Relaxed structures: BiSbP2Te6

Biaxial strain was applied to BiSbP2Te6 in the (100) plane. Positive strain is tensile. Indices refer to the conventional cell of the ordered crystal (Cm). The atoms and the rest of the lattice relaxed, so that the only stress is the imposed one.

BiSbP2Te6 (Cm), relaxed in vdW-DF3-opt1 (Quantum ESPRESSO):
{"group": "Cm", "cell": {"a": 14.214, "b": 4.136, "c": 10.272, "beta": 98.78}, "sites": [["Bi", "2a", 0.3078, 0.5, 0.8616], ["P", "2a", 0.118, 0.5, 0.4467], ["P", "2a", 0.3831, 0, 0.5478], ["Sb", "2a", 0.1919, 0, 0.1416], ["Te", "2a", 0.0261, 0, 0.309], ["Te", "2a", 0.1089, 0.5, 0.9444], ["Te", "2a", 0.2223, 0, 0.637], ["Te", "2a", 0.2787, 0.5, 0.3555], ["Te", "2a", 0.388, 0, 0.0687], ["Te", "2a", 0.4752, 0.5, 0.6879]]}

BiSbP2Te6 (Cm), -1.5% biaxial strain in the (100) plane, relaxed in r2SCAN+D3(BJ) (VASP):
{"group": "Cm", "cell": {"a": 14.709, "b": 4.043, "c": 10.263, "beta": 96.97}, "sites": [["Bi", "2a", 0.3062, 0.5, 0.8629], ["P", "2a", 0.1219, 0.5, 0.443], ["P", "2a", 0.3783, 0, 0.5507], ["Sb", "2a", 0.1944, 0, 0.1411], ["Te", "2a", 0.0342, 0, 0.3122], ["Te", "2a", 0.1141, 0.5, 0.9478], ["Te", "2a", 0.2255, 0, 0.6414], ["Te", "2a", 0.2749, 0.5, 0.3511], ["Te", "2a", 0.3836, 0, 0.067], ["Te", "2a", 0.4669, 0.5, 0.6826]]}

BiSbP2Te6 (Cm), -1.5% biaxial strain in the (100) plane, relaxed in rev-vdW-DF2 (VASP):
{"group": "Cm", "cell": {"a": 14.53, "b": 4.082, "c": 10.188, "beta": 97.48}, "sites": [["Bi", "2a", 0.3091, 0.5, 0.8643], ["P", "2a", 0.1205, 0.5, 0.4493], ["P", "2a", 0.3805, 0, 0.5453], ["Sb", "2a", 0.1907, 0, 0.1397], ["Te", "2a", 0.0297, 0, 0.3122], ["Te", "2a", 0.1098, 0.5, 0.9414], ["Te", "2a", 0.224, 0, 0.6393], ["Te", "2a", 0.2767, 0.5, 0.3526], ["Te", "2a", 0.3875, 0, 0.0721], ["Te", "2a", 0.4717, 0.5, 0.6839]]}

BiSbP2Te6 (Cm), -1.5% biaxial strain in the (100) plane, relaxed in vdW-DF3-opt1 (Quantum ESPRESSO):
{"group": "Cm", "cell": {"a": 14.379, "b": 4.074, "c": 10.116, "beta": 97.72}, "sites": [["Bi", "2a", 0.3096, 0.5, 0.8637], ["P", "2a", 0.1198, 0.5, 0.4505], ["P", "2a", 0.3808, 0, 0.5441], ["Sb", "2a", 0.1904, 0, 0.1395], ["Te", "2a", 0.0281, 0, 0.311], ["Te", "2a", 0.1088, 0.5, 0.9409], ["Te", "2a", 0.2226, 0, 0.639], ["Te", "2a", 0.278, 0.5, 0.3536], ["Te", "2a", 0.3886, 0, 0.0723], ["Te", "2a", 0.4733, 0.5, 0.6853]]}

BiSbP2Te6 (Cm), -3% biaxial strain in the (100) plane, relaxed in r2SCAN+D3(BJ) (VASP):
{"group": "Cm", "cell": {"a": 14.86, "b": 3.982, "c": 10.108, "beta": 96.2}, "sites": [["Bi", "2a", 0.3081, 0.5, 0.8648], ["P", "2a", 0.1229, 0.5, 0.4474], ["P", "2a", 0.377, 0, 0.5466], ["Sb", "2a", 0.1927, 0, 0.1394], ["Te", "2a", 0.0355, 0, 0.3138], ["Te", "2a", 0.114, 0.5, 0.9436], ["Te", "2a", 0.2261, 0, 0.6423], ["Te", "2a", 0.2739, 0.5, 0.3504], ["Te", "2a", 0.3841, 0, 0.0713], ["Te", "2a", 0.4657, 0.5, 0.6805]]}

BiSbP2Te6 (Cm), -3% biaxial strain in the (100) plane, relaxed in rev-vdW-DF2 (VASP):
{"group": "Cm", "cell": {"a": 14.707, "b": 4.02, "c": 10.034, "beta": 96.56}, "sites": [["Bi", "2a", 0.3111, 0.5, 0.8667], ["P", "2a", 0.122, 0.5, 0.4535], ["P", "2a", 0.3784, 0, 0.5413], ["Sb", "2a", 0.189, 0, 0.1372], ["Te", "2a", 0.0316, 0, 0.3139], ["Te", "2a", 0.1097, 0.5, 0.9371], ["Te", "2a", 0.2245, 0, 0.6414], ["Te", "2a", 0.2756, 0.5, 0.351], ["Te", "2a", 0.3882, 0, 0.0764], ["Te", "2a", 0.4698, 0.5, 0.6815]]}

BiSbP2Te6 (Cm), -3% biaxial strain in the (100) plane, relaxed in vdW-DF3-opt1 (Quantum ESPRESSO):
{"group": "Cm", "cell": {"a": 14.566, "b": 4.012, "c": 9.963, "beta": 96.75}, "sites": [["Bi", "2a", 0.3118, 0.5, 0.8665], ["P", "2a", 0.1217, 0.5, 0.4547], ["P", "2a", 0.3784, 0, 0.5401], ["Sb", "2a", 0.1885, 0, 0.1369], ["Te", "2a", 0.0303, 0, 0.3129], ["Te", "2a", 0.1087, 0.5, 0.9366], ["Te", "2a", 0.2231, 0, 0.6416], ["Te", "2a", 0.2768, 0.5, 0.3514], ["Te", "2a", 0.3893, 0, 0.0767], ["Te", "2a", 0.4712, 0.5, 0.6826]]}

BiSbP2Te6 (Cm), -4.5% biaxial strain in the (100) plane, relaxed in r2SCAN+D3(BJ) (VASP):
{"group": "Cm", "cell": {"a": 15.041, "b": 3.92, "c": 9.952, "beta": 95.5}, "sites": [["Bi", "2a", 0.3106, 0.5, 0.8672], ["P", "2a", 0.124, 0.5, 0.452], ["P", "2a", 0.3753, 0, 0.5422], ["Sb", "2a", 0.1907, 0, 0.137], ["Te", "2a", 0.0372, 0, 0.315], ["Te", "2a", 0.114, 0.5, 0.9386], ["Te", "2a", 0.2269, 0, 0.6438], ["Te", "2a", 0.2726, 0.5, 0.3495], ["Te", "2a", 0.3847, 0, 0.0763], ["Te", "2a", 0.4641, 0.5, 0.6784]]}

BiSbP2Te6 (Cm), -4.5% biaxial strain in the (100) plane, relaxed in rev-vdW-DF2 (VASP):
{"group": "Cm", "cell": {"a": 14.914, "b": 3.958, "c": 9.88, "beta": 95.68}, "sites": [["Bi", "2a", 0.3137, 0.5, 0.87], ["P", "2a", 0.1236, 0.5, 0.4582], ["P", "2a", 0.3762, 0, 0.5368], ["Sb", "2a", 0.1868, 0, 0.134], ["Te", "2a", 0.0338, 0, 0.3156], ["Te", "2a", 0.1094, 0.5, 0.9318], ["Te", "2a", 0.2255, 0, 0.6442], ["Te", "2a", 0.2739, 0.5, 0.3489], ["Te", "2a", 0.3893, 0, 0.0817], ["Te", "2a", 0.4677, 0.5, 0.6788]]}

BiSbP2Te6 (Cm), -4.5% biaxial strain in the (100) plane, relaxed in vdW-DF3-opt1 (Quantum ESPRESSO):
{"group": "Cm", "cell": {"a": 14.783, "b": 3.95, "c": 9.81, "beta": 95.83}, "sites": [["Bi", "2a", 0.3146, 0.5, 0.8702], ["P", "2a", 0.1236, 0.5, 0.4597], ["P", "2a", 0.3759, 0, 0.5354], ["Sb", "2a", 0.1859, 0, 0.1333], ["Te", "2a", 0.0327, 0, 0.3149], ["Te", "2a", 0.1083, 0.5, 0.9308], ["Te", "2a", 0.2243, 0, 0.6447], ["Te", "2a", 0.2751, 0.5, 0.3488], ["Te", "2a", 0.3907, 0, 0.0823], ["Te", "2a", 0.4689, 0.5, 0.6797]]}

BiSbP2Te6 (Cm), -4.5% biaxial strain in the (100) plane, other dimensions held, relaxed in r2SCAN+D3(BJ) (VASP):
{"group": "Cm", "cell": {"a": 14.568, "b": 3.92, "c": 9.95, "beta": 97.45}, "sites": [["Bi", "2a", 0.3117, 0.5, 0.8663], ["P", "2a", 0.1214, 0.5, 0.4501], ["P", "2a", 0.3789, 0, 0.5442], ["Sb", "2a", 0.1888, 0, 0.1372], ["Te", "2a", 0.0309, 0, 0.3109], ["Te", "2a", 0.1107, 0.5, 0.9343], ["Te", "2a", 0.2256, 0, 0.6403], ["Te", "2a", 0.2746, 0.5, 0.352], ["Te", "2a", 0.3865, 0, 0.0801], ["Te", "2a", 0.4708, 0.5, 0.6846]]}

BiSbP2Te6 (Cm), -4.5% biaxial strain in the (100) plane, other dimensions held, relaxed in rev-vdW-DF2 (VASP):
{"group": "Cm", "cell": {"a": 14.357, "b": 3.958, "c": 9.877, "beta": 98.1}, "sites": [["Bi", "2a", 0.314, 0.5, 0.8674], ["P", "2a", 0.12, 0.5, 0.4556], ["P", "2a", 0.3812, 0, 0.5394], ["Sb", "2a", 0.1854, 0, 0.1358], ["Te", "2a", 0.0263, 0, 0.3111], ["Te", "2a", 0.106, 0.5, 0.9285], ["Te", "2a", 0.2243, 0, 0.6395], ["Te", "2a", 0.2763, 0.5, 0.3524], ["Te", "2a", 0.3905, 0, 0.0844], ["Te", "2a", 0.476, 0.5, 0.6859]]}

BiSbP2Te6 (Cm), -4.5% biaxial strain in the (100) plane, other dimensions held, relaxed in vdW-DF3-opt1 (Quantum ESPRESSO):
{"group": "Cm", "cell": {"a": 14.201, "b": 3.95, "c": 9.808, "beta": 98.38}, "sites": [["Bi", "2a", 0.3142, 0.5, 0.8665], ["P", "2a", 0.1193, 0.5, 0.4566], ["P", "2a", 0.3817, 0, 0.5385], ["Sb", "2a", 0.1852, 0, 0.1361], ["Te", "2a", 0.0246, 0, 0.3098], ["Te", "2a", 0.1047, 0.5, 0.9288], ["Te", "2a", 0.223, 0, 0.6394], ["Te", "2a", 0.2776, 0.5, 0.3529], ["Te", "2a", 0.3918, 0, 0.0839], ["Te", "2a", 0.4779, 0.5, 0.6876]]}
